Relaxed structures: I4/mcm Mo2B(001) on Fm-3m NaCl(100)

1 cell of Mo2B(001) on 2 of NaCl(100), with [100] along [001]; the film is strained by +0.3% and +0.3% in the plane and −0.2% along its normal. The learned potential PET-MAD placed the film on the substrate, for up to three pairs of terminations. DFT then relaxed up to 6 Å on each side of the interface, with the rest of the substrate held and the rest of the film rigid, and the same atoms of each slab alone.

The interface (10 B, 14 Cl, 20 Mo and 14 Na atoms), relaxed in r2SCAN+rVV10:
58
Lattice="3.9255 3.9255 0 -3.9255 3.9255 0 0 0 43.2" pbc="T T F"
Cl -1.96 1.96 6.799
Cl -1.96 5.886 6.799
Na -3.922 3.925 6.905
Na 0.003 3.925 6.905
Na -1.952 1.968 9.613
Cl -3.923 3.925 9.644
Cl 0.002 3.925 9.644
Na -1.952 5.893 9.613
Na 0 0 12.411
Cl -1.963 1.963 12.411
Cl 1.963 1.963 12.411
Na 0 3.926 12.411
Cl 0 0 15.187
Na -1.963 1.963 15.187
Na 1.963 1.963 15.187
Cl 0 3.926 15.187
Na 0 0 17.963
Cl -1.963 1.963 17.963
Cl 1.963 1.963 17.963
Na 0 3.926 17.963
Cl -0.006 0.02 20.738
Na 1.968 1.972 20.745
Cl -0.018 3.911 20.732
Na 1.932 5.884 20.729
Na 0.018 0.027 23.506
Na -0.048 3.827 23.486
Cl 1.874 5.873 23.488
Cl -1.9 5.92 23.581
Mo 1.756 2.101 26.374
Mo -1.838 3.286 26.529
Mo 0.657 4.563 26.547
Mo -0.615 0.859 26.576
B -0.034 6.613 27.302
B 0.028 2.718 27.822
Mo 0.629 0.681 28.773
Mo -2.009 2.111 28.795
Mo 2.044 3.313 28.762
Mo -0.61 4.75 28.755
B 0.019 2.722 29.8
B 0.011 6.649 30.163
Mo 0.643 4.627 31.144
Mo -0.616 0.823 31.152
Mo 1.915 2.101 31.155
Mo -1.886 3.358 31.159
B 0.015 6.649 32.143
B 0.014 2.725 32.499
Mo 0.634 0.718 33.513
Mo -1.99 2.102 33.512
Mo 2.02 3.345 33.511
Mo -0.607 4.729 33.513
B 0.015 2.723 34.614
B 0.015 6.65 34.724
Mo -0.61 0.763 35.848
Mo 1.977 2.098 35.847
Mo -1.948 3.347 35.847
Mo 0.64 4.687 35.847
B 0.014 2.724 36.495
B 0.014 6.648 36.541

The strained slab of I4/mcm Mo2B(001) alone (10 B and 20 Mo atoms), relaxed in r2SCAN+rVV10:
30
Lattice="3.9255 3.9255 0 -3.9255 3.9255 0 0 0 24" pbc="T T F"
Mo -0.623 0.918 6.991
Mo 1.837 2.129 6.991
Mo -1.833 3.376 6.989
Mo 0.625 4.588 6.989
B 0.002 6.679 7.782
B 0.002 2.753 8.293
Mo 0.609 0.722 9.252
Mo -2.029 2.146 9.252
Mo 2.033 3.359 9.253
Mo -0.605 4.784 9.252
B 0.002 2.753 10.274
B 0.002 6.679 10.637
Mo -0.629 0.853 11.631
Mo 1.902 2.122 11.631
Mo -1.898 3.383 11.631
Mo 0.632 4.653 11.631
B 0.002 6.678 12.623
B 0.002 2.754 12.979
Mo 0.622 0.747 13.993
Mo -2.003 2.132 13.992
Mo 2.007 3.374 13.991
Mo -0.62 4.758 13.993
B 0.002 2.752 15.094
B 0.003 6.679 15.204
Mo -0.623 0.793 16.328
Mo 1.964 2.127 16.327
Mo -1.96 3.377 16.326
Mo 0.628 4.716 16.327
B 0.001 2.753 16.975
B 0.001 6.677 17.021

The interface (10 B, 14 Cl, 20 Mo and 14 Na atoms), relaxed in r2SCAN+rVV10:
58
Lattice="3.9255 3.9255 0 -3.9255 3.9255 0 0 0 43.2" pbc="T T F"
Cl -1.96 1.96 6.945
Cl -1.96 5.886 6.945
Na -3.922 3.925 7.051
Na 0.003 3.925 7.051
Na -1.952 1.968 9.759
Cl -3.923 3.925 9.79
Cl 0.002 3.925 9.79
Na -1.952 5.893 9.759
Na 0 0 12.557
Cl -1.963 1.963 12.557
Cl 1.963 1.963 12.557
Na 0 3.926 12.557
Cl 0 0 15.333
Na -1.963 1.963 15.333
Na 1.963 1.963 15.333
Cl 0 3.926 15.333
Na 0 0 18.109
Cl -1.963 1.963 18.109
Cl 1.963 1.963 18.109
Na 0 3.926 18.109
Cl -0.006 0.006 20.864
Na -1.969 1.969 20.886
Na 1.957 1.969 20.886
Cl -0.005 3.932 20.867
Na -0.009 0.013 23.593
Na -0.008 3.939 23.601
Cl -1.971 1.977 23.676
Cl 1.954 1.975 23.676
B -0.009 0.027 26.283
B -0.009 3.952 26.315
Mo -0.655 1.992 26.96
Mo 1.951 3.306 26.961
Mo -1.969 4.599 26.959
Mo 0.637 5.912 26.96
B -0.009 0.027 28.095
B -0.01 3.952 28.197
Mo 0.596 1.955 29.302
Mo -2.006 3.347 29.302
Mo 1.988 4.557 29.303
Mo -0.614 5.949 29.303
B -0.009 3.953 30.342
B -0.01 0.026 30.671
Mo -0.634 2.065 31.664
Mo 1.879 3.326 31.665
Mo -1.898 4.577 31.664
Mo 0.617 5.841 31.666
B -0.009 0.026 32.646
B -0.01 3.95 33.061
Mo 0.601 1.906 34.041
Mo -2.052 3.34 34.04
Mo 2.034 4.561 34.037
Mo -0.621 5.994 34.038
B -0.01 3.951 34.977
B -0.014 0.026 35.647
Mo -0.662 2.151 36.307
Mo 1.789 3.303 36.304
Mo -1.812 4.589 36.309
Mo 0.632 5.754 36.309

The strained slab of I4/mcm Mo2B(001) alone (10 B and 20 Mo atoms), relaxed in r2SCAN+rVV10:
30
Lattice="3.9255 3.9255 0 -3.9255 3.9255 0 0 0 24" pbc="T T F"
B -0.011 0.034 6.947
B -0.011 3.959 6.972
Mo -0.637 2 7.672
Mo 1.948 3.334 7.673
Mo -1.97 4.585 7.672
Mo 0.614 5.918 7.673
B -0.011 0.034 8.804
B -0.011 3.959 8.92
Mo 0.595 1.96 10.014
Mo -2.011 3.354 10.014
Mo 1.988 4.565 10.014
Mo -0.617 5.959 10.015
B -0.011 3.96 11.05
B -0.012 0.033 11.384
Mo -0.637 2.072 12.377
Mo 1.877 3.333 12.379
Mo -1.9 4.584 12.378
Mo 0.615 5.848 12.38
B -0.011 0.033 13.36
B -0.012 3.957 13.775
Mo 0.599 1.913 14.755
Mo -2.054 3.347 14.753
Mo 2.032 4.568 14.751
Mo -0.623 6.001 14.752
B -0.012 3.958 15.691
B -0.016 0.033 16.361
Mo -0.664 2.158 17.021
Mo 1.787 3.31 17.018
Mo -1.814 4.596 17.023
Mo 0.63 5.761 17.023

The interface (10 B, 14 Cl, 20 Mo and 14 Na atoms), relaxed in r2SCAN+rVV10:
58
Lattice="3.9255 3.9255 0 -3.9255 3.9255 0 0 0 43.2" pbc="T T F"
Cl -1.96 1.96 6.602
Cl -1.96 5.886 6.602
Na -3.922 3.925 6.708
Na 0.003 3.925 6.708
Na -1.952 1.968 9.415
Cl -3.923 3.925 9.447
Cl 0.002 3.925 9.447
Na -1.952 5.893 9.415
Na 0 0 12.214
Cl -1.963 1.963 12.214
Cl 1.963 1.963 12.214
Na 0 3.926 12.214
Cl 0 0 14.989
Na -1.963 1.963 14.989
Na 1.963 1.963 14.989
Cl 0 3.926 14.989
Na 0 0 17.765
Cl -1.963 1.963 17.765
Cl 1.963 1.963 17.765
Na 0 3.926 17.765
Na -1.962 1.965 20.541
Na 1.96 1.964 20.541
Cl -0.001 3.928 20.515
Cl 3.924 3.926 20.545
Na -0.001 3.932 23.238
Na 0 0 23.315
Cl -1.958 1.967 23.331
Cl 1.958 1.965 23.333
B 0.031 3.95 25.87
Mo 0.653 1.943 26.551
Mo -1.974 3.33 26.553
Mo 2.038 4.571 26.553
Mo -0.588 5.956 26.556
B 0.033 3.948 27.632
B -3.893 3.951 27.855
Mo -0.579 2.036 28.865
Mo 1.946 3.338 28.865
Mo -1.881 4.56 28.865
Mo 0.643 5.863 28.865
B -3.893 3.95 29.866
B 0.032 3.949 30.252
Mo 0.659 1.913 31.234
Mo -2.005 3.324 31.233
Mo 2.069 4.574 31.231
Mo -0.593 5.987 31.231
B 0.032 3.949 32.208
B -3.894 3.949 32.634
Mo -0.593 2.044 33.613
Mo 1.937 3.324 33.613
Mo -1.873 4.573 33.613
Mo 0.655 5.853 33.614
B -3.895 3.948 34.633
B 0.031 3.949 34.884
Mo 0.62 1.954 35.92
Mo -1.967 3.352 35.92
Mo 2.027 4.537 35.92
Mo -0.564 5.944 35.92
B 0.026 3.949 36.643

The strained slab of I4/mcm Mo2B(001) alone (10 B and 20 Mo atoms), relaxed in r2SCAN+rVV10:
30
Lattice="3.9255 3.9255 0 -3.9255 3.9255 0 0 0 24" pbc="T T F"
B 0.034 3.952 6.57
Mo 0.638 1.946 7.319
Mo -1.971 3.348 7.319
Mo 2.04 4.556 7.319
Mo -0.569 5.957 7.319
B 0.034 3.952 8.375
B -3.891 3.952 8.625
Mo -0.573 2.046 9.629
Mo 1.941 3.344 9.628
Mo -1.872 4.56 9.628
Mo 0.643 5.858 9.628
B -3.891 3.952 10.627
B 0.034 3.951 11.024
Mo 0.661 1.915 12
Mo -2.003 3.326 11.999
Mo 2.071 4.576 11.997
Mo -0.591 5.99 11.997
B 0.034 3.951 12.974
B -3.892 3.951 13.4
Mo -0.591 2.046 14.379
Mo 1.939 3.326 14.379
Mo -1.871 4.575 14.379
Mo 0.657 5.855 14.381
B -3.892 3.95 15.399
B 0.033 3.951 15.65
Mo 0.622 1.956 16.686
Mo -1.965 3.355 16.686
Mo 2.029 4.54 16.686
Mo -0.562 5.947 16.686
B 0.029 3.951 17.409
